Relaxed crystal structures

PbLa2Te4 (I-42d), relaxed in r2SCAN:
{"group": "I-42d", "cell": {"a": 9.768, "c": 9.802}, "sites": [["Pb", "4a", 0, 0, 0], ["La", "8d", 0.3676, 0.25, 0.125], ["Te", "16e", 0.0735, 0.1766, 0.3056]]}
